Relaxed structures from a DFT study of the coincidence interface of Si-terminated CoSi2(111) with Si-terminated 3C-SiC(111)

They can include metastable forms and reference structures, such as a clean host or a free molecule. Learned potentials proposed many of the starting structures, and made any amorphous part.

A slab (C52Co36Si124, net moment 1 μB), relaxed in r2SCAN with the first 53 atoms held:
212
Lattice="11.2757 0 0 -5.6379 9.765 0 0 0 33.6427" pbc="T T F"
Si 0.004 0 14.056
Si 2.999 0.852 14.231
Si 6.061 1.487 14.173
Si 9.044 2.168 14.231
Si 0.769 2.977 14.178
Si 3.901 3.776 14.173
Si 6.963 4.503 14.173
Si -1.332 5.278 14.191
Si 1.738 5.97 14.191
Si 4.882 6.745 14.231
Si -3.438 7.615 14.178
Si -0.395 8.283 14.191
Si 2.681 8.939 14.178
C 2.13 4.197 14.722
C -3.062 5.826 14.722
C 0.944 9.508 14.722
C 9.593 0.386 14.793
C 1.181 1.268 14.793
C -0.994 3.494 14.752
C 0.004 6.51 14.832
C 3.115 7.154 14.752
C 6.151 8.112 14.793
C -2.11 8.883 14.752
C 4.352 2.074 14.857
C 7.309 2.729 14.857
C 5.264 4.963 14.857
Si 5.642 3.255 16.405
Si 0.004 0 16.509
Si 2.08 3.745 16.526
Si -3.429 6.095 16.526
Si 1.361 9.69 16.526
Si -1.45 3.329 16.579
Si 3.485 6.842 16.579
Si -2.024 9.36 16.579
Si 0.004 6.51 16.757
Co 3.724 2.077 17.031
Co 7.621 2.183 17.031
Co 5.58 5.505 17.031
Co 0.56 2.131 17.074
Co -4.067 8.218 17.074
Co 3.518 9.182 17.074
Co -1.726 5.23 17.697
Co 1.977 5.653 17.697
Co -0.24 8.648 17.697
Si 2.005 0.775 17.996
Si 5.624 1.184 18.012
Si 9.608 1.346 17.996
Si 0.259 4.25 18.033
Si 3.857 4.306 18.012
Si 7.444 4.276 18.012
Si -2.081 7.419 18.033
Si 5.312 7.645 17.996
Si 1.834 7.861 18.033
Si 0.004 0 6.667
Si 3.039 0.754 6.665
Si 6.073 1.503 6.674
Si 9.11 2.252 6.665
Si 0.873 3.012 6.665
Si 3.908 3.758 6.674
Si 6.944 4.505 6.674
Si -1.298 5.259 6.661
Si 1.739 6.008 6.661
Si 4.777 6.76 6.665
Si -3.461 7.507 6.665
Si -0.429 8.264 6.661
Si 2.599 9.013 6.665
C 9.542 0.496 7.253
C 1.303 1.257 7.253
C 4.338 2.004 7.266
C 7.377 2.752 7.266
C -0.865 3.507 7.251
C 2.174 4.261 7.264
C 5.21 5.01 7.266
C -3.029 5.755 7.264
C 0.004 6.51 7.251
C 3.039 7.26 7.251
C 6.081 8.012 7.253
C -2.163 8.764 7.251
C 0.867 9.515 7.264
Si 9.54 0.494 9.156
Si 1.301 1.26 9.156
Si 4.335 2.006 9.169
Si 7.377 2.749 9.169
Si -0.866 3.507 9.154
Si 2.172 4.265 9.168
Si 5.213 5.011 9.169
Si -3.025 5.755 9.168
Si 0.004 6.51 9.155
Si 3.039 7.259 9.154
Si 6.084 8.012 9.156
Si -2.162 8.765 9.154
Si 0.864 9.51 9.168
C 4.766 0.251 9.784
C 7.804 0.991 9.778
C -0.442 1.755 9.757
C 2.599 2.514 9.778
C 5.642 3.255 9.776
C 8.681 3.998 9.784
C 0.433 4.761 9.77
C 3.478 5.516 9.784
C 6.521 6.26 9.778
C -1.726 7.013 9.77
C 1.304 7.757 9.77
C 4.345 8.501 9.757
C -3.891 9.274 9.757
Si -0.453 1.754 11.649
Si 4.352 8.493 11.649
Si -3.887 9.284 11.649
Si 4.756 0.255 11.686
Si 7.802 0.972 11.676
Si 2.584 2.526 11.676
Si 5.642 3.255 11.669
Si 8.683 3.988 11.686
Si 0.425 4.761 11.669
Si 3.486 5.522 11.686
Si 6.539 6.268 11.676
Si -1.722 7.02 11.669
Si 1.308 7.75 11.669
C 0.004 0 12.201
C 3.019 0.794 12.307
C 6.059 1.5 12.284
C 9.085 2.214 12.307
C 0.829 3.007 12.274
C 3.913 3.772 12.284
C 6.954 4.494 12.284
C -1.302 5.266 12.292
C 1.734 6.001 12.292
C 4.822 6.758 12.307
C -3.443 7.547 12.274
C -0.421 8.263 12.292
C 2.625 8.977 12.274
Si 0.164 2.142 19.475
Si 3.756 2.139 19.46
Si 7.551 2.18 19.46
Si 5.618 5.446 19.46
Si -3.86 8.556 19.475
Si 3.707 8.833 19.475
Si 1.872 5.363 19.845
Si -1.924 5.466 19.845
Si 0.064 8.702 19.845
Co 1.945 0.96 20.248
Co 9.478 1.201 20.248
Co 5.503 7.604 20.248
Co 5.681 1.136 20.289
Co -0.04 4.297 20.315
Co 3.787 4.28 20.289
Co 7.457 4.349 20.289
Co 1.943 7.579 20.315
Co -1.891 7.655 20.315
Si 0.004 0 21.095
Si 7.596 0.062 21.108
Si 1.9 3.159 21.108
Si 5.642 3.255 21.147
Si 7.43 6.544 21.108
Si 3.812 0.042 21.17
Si 9.339 3.277 21.17
Si 3.774 6.446 21.17
Si 0.004 6.51 21.171
Si 1.891 1.054 22.6
Si 5.653 1.094 22.634
Si 9.423 1.107 22.6
Si -0.004 4.331 22.646
Si 3.764 4.326 22.634
Si 7.508 4.346 22.634
Si -1.88 7.607 22.646
Si 1.895 7.593 22.646
Si 5.611 7.604 22.6
Co 0.004 0 23.394
Co 3.779 0.005 23.431
Co 7.545 0.006 23.383
Co 1.876 3.232 23.383
Co 5.642 3.255 23.428
Co 9.388 3.267 23.431
Co 0.004 6.51 23.418
Co 3.759 6.494 23.431
Co 7.504 6.528 23.383
Si -0.006 2.168 24.223
Si 3.758 2.168 24.23
Si 7.525 2.168 24.23
Si -1.884 5.44 24.234
Si 1.874 5.41 24.234
Si 5.642 5.43 24.23
Si -3.752 8.689 24.223
Si 0.022 8.68 24.234
Si 3.769 8.673 24.223
Si 0.004 0 25.707
Si 7.528 -0.001 25.702
Si 1.879 3.25 25.702
Si -1.876 3.26 25.727
Si 5.642 3.255 25.735
Si -3.757 6.517 25.702
Si 0.004 6.51 25.718
Si 3.758 6.507 25.727
Si -1.871 9.763 25.727
Co 0.005 2.168 26.506
Co 3.758 2.176 26.509
Co 7.518 2.164 26.509
Co -1.884 5.435 26.519
Co 1.879 5.413 26.519
Co 5.649 5.426 26.509
Co -3.757 8.68 26.506
Co 0.017 8.683 26.519
Co 3.764 8.683 26.506
Si 1.884 1.082 27.175
Si 5.636 1.085 27.184
Si 9.402 1.088 27.175
Si -0.007 4.339 27.186
Si 3.765 4.346 27.184
Si 7.524 4.335 27.184
Si -1.871 7.605 27.186
Si 1.889 7.586 27.186
Si 5.638 7.596 27.175

A slab (C52Co36Si124), relaxed in r2SCAN with the first 53 atoms held:
212
Lattice="11.2757 0 0 -5.6379 9.765 0 0 0 34.2459" pbc="T T F"
Si 0.002 0 17.53
Si 6.06 1.487 17.647
Si 3.899 3.775 17.647
Si 6.961 4.502 17.647
Si 2.998 0.851 17.705
Si 9.043 2.168 17.705
Si 0.767 2.976 17.652
Si -1.333 5.278 17.665
Si 1.737 5.969 17.665
Si 4.88 6.745 17.705
Si -3.44 7.614 17.652
Si -0.397 8.282 17.665
Si 2.68 8.938 17.652
C -0.995 3.493 18.226
C 2.128 4.197 18.196
C -3.064 5.825 18.196
C 3.114 7.154 18.226
C -2.111 8.882 18.226
C 0.943 9.507 18.196
C 9.591 0.385 18.267
C 1.18 1.267 18.267
C 4.35 2.074 18.331
C 7.308 2.728 18.331
C 5.262 4.962 18.331
C 0.002 6.51 18.306
C 6.15 8.111 18.267
Si 5.64 3.255 19.879
Si 0.002 0 19.983
Si 2.078 3.745 20
Si -3.43 6.094 20
Si 1.359 9.69 20
Si -1.451 3.328 20.053
Si 3.484 6.841 20.053
Si -2.026 9.359 20.053
Si 0.002 6.51 20.232
Co 0.559 2.131 20.548
Co 3.722 2.076 20.505
Co 7.62 2.183 20.505
Co 5.579 5.505 20.505
Co -4.068 8.217 20.548
Co 3.516 9.181 20.548
Co -1.727 5.229 21.171
Co 1.976 5.652 21.171
Co -0.242 8.648 21.171
Si 2.004 0.774 21.47
Si 5.623 1.183 21.486
Si 9.607 1.345 21.47
Si 0.258 4.249 21.507
Si 3.855 4.305 21.486
Si 7.443 4.275 21.486
Si -2.083 7.419 21.507
Si 5.31 7.644 21.47
Si 1.832 7.861 21.507
Si 5.64 3.255 6.131
Co 3.79 2.117 6.637
Co 7.551 2.221 6.637
Si -1.801 3.306 6.631
Co 5.58 5.426 6.637
Si 3.678 6.55 6.631
Si -1.871 9.673 6.631
Si 7.492 0.016 6.694
Si 1.91 3.27 6.694
Si 7.519 6.477 6.694
Si 0.002 6.51 6.764
Co -1.836 5.38 7.554
Co 1.9 5.483 7.554
Co -0.057 8.666 7.554
Si 5.685 1.277 7.766
Co 0.195 2.262 7.827
Si 3.906 4.205 7.766
Si 7.33 4.282 7.766
Co -3.772 8.466 7.827
Co 3.584 8.8 7.827
Si 0.002 0 7.853
Si 0.051 4.39 7.869
Si -1.858 7.528 7.869
Si 1.814 7.611 7.869
Si 2.197 1.11 7.961
Si 9.219 1.345 7.961
Si 5.505 7.308 7.961
Si -1.367 5.286 9.994
Si 1.747 5.935 9.994
Si -0.372 8.307 9.994
Si 6.044 1.5 10.105
Si 0.792 2.926 10.074
Si 3.918 3.782 10.105
Si 6.958 4.482 10.105
Si -3.496 7.617 10.074
Si 2.711 8.985 10.074
Si 2.978 0.791 10.188
Si 9.105 2.181 10.188
Si 4.838 6.792 10.188
Si 0.002 0 10.273
C 0.002 6.51 10.624
C 4.321 2.023 10.744
C 7.367 2.727 10.744
C -0.917 3.517 10.716
C 2.142 4.2 10.686
C 5.233 5.013 10.744
C -3.068 5.811 10.686
C 3.053 7.209 10.716
C -2.129 8.802 10.716
C 0.932 9.518 10.686
C 9.558 0.472 10.857
C 1.271 1.253 10.857
C 6.091 8.039 10.857
Si 0.002 6.51 12.55
Si 4.329 2.013 12.64
Si 7.371 2.739 12.64
Si -0.884 3.518 12.615
Si 2.157 4.246 12.603
Si 5.221 5.011 12.64
Si -3.035 5.775 12.603
Si 3.036 7.238 12.615
Si -2.146 8.773 12.615
Si 0.885 9.507 12.603
Si 9.538 0.483 12.705
Si 1.292 1.265 12.705
Si 6.091 8.016 12.705
C 4.781 0.257 13.243
C 8.666 4.009 13.243
C 0.427 4.765 13.216
C 3.474 5.497 13.243
C -1.72 7.014 13.216
C 1.301 7.749 13.216
C 7.797 0.988 13.274
C -0.456 1.77 13.273
C 2.599 2.52 13.274
C 5.64 3.255 13.251
C 6.525 6.256 13.274
C 4.336 8.483 13.273
C -3.873 9.276 13.273
Si 4.761 0.256 15.149
Si -0.46 1.762 15.142
Si 5.64 3.255 15.143
Si 8.676 3.993 15.149
Si 0.423 4.765 15.122
Si 3.483 5.515 15.149
Si -1.719 7.018 15.122
Si 1.303 7.746 15.122
Si 4.345 8.483 15.142
Si -3.878 9.284 15.142
Si 7.792 0.97 15.159
Si 2.586 2.533 15.159
Si 6.542 6.261 15.159
C 0.002 0 15.684
C 3.024 0.797 15.789
C 6.055 1.5 15.765
C 9.076 2.218 15.789
C 0.828 3.015 15.755
C 3.913 3.773 15.765
C 6.952 4.491 15.765
C -1.303 5.266 15.76
C 1.732 6 15.76
C 4.82 6.749 15.789
C -3.437 7.542 15.755
C -0.421 8.262 15.76
C 2.616 8.972 15.755
Si 0.178 2.131 22.933
Si 3.752 2.138 22.915
Si 7.551 2.178 22.915
Si 5.617 5.448 22.915
Si -3.877 8.547 22.933
Si 3.706 8.851 22.933
Si 1.875 5.356 23.327
Si -1.933 5.465 23.327
Si 0.065 8.708 23.327
Co 1.951 0.946 23.721
Co 9.484 1.213 23.721
Co 5.486 7.604 23.721
Co 5.676 1.138 23.763
Co -0.045 4.294 23.79
Co 3.789 4.282 23.763
Co 7.456 4.344 23.763
Co 1.945 7.577 23.79
Co -1.893 7.658 23.79
Si 0.002 0 24.584
Si 7.597 0.077 24.582
Si 1.91 3.148 24.582
Si 7.413 6.538 24.582
Si 3.813 0.05 24.667
Si 5.64 3.255 24.657
Si 9.329 3.275 24.667
Si 3.778 6.439 24.667
Si 0.002 6.51 24.651
Si 1.889 1.047 26.074
Si 5.657 1.102 26.117
Si 9.428 1.109 26.074
Si -0.006 4.324 26.137
Si 3.767 4.316 26.117
Si 7.496 4.346 26.117
Si -1.886 7.61 26.137
Si 1.9 7.595 26.137
Si 5.604 7.607 26.074
Co 7.551 0.01 26.838
Co 1.875 3.222 26.838
Co 7.495 6.531 26.838
Co 0.002 0 26.871
Co 3.78 0.009 26.918
Co 5.64 3.255 26.927
Co 9.381 3.267 26.918
Co 0.002 6.51 26.882
Co 3.759 6.488 26.918
Si -1.898 5.444 27.544
Si 1.875 5.396 27.544
Si 0.03 8.688 27.544
Si -0.005 2.159 27.553
Si 3.751 2.169 27.58
Si 7.525 2.161 27.58
Si 5.645 5.433 27.58
Si -3.762 8.691 27.553
Si 3.774 8.679 27.553
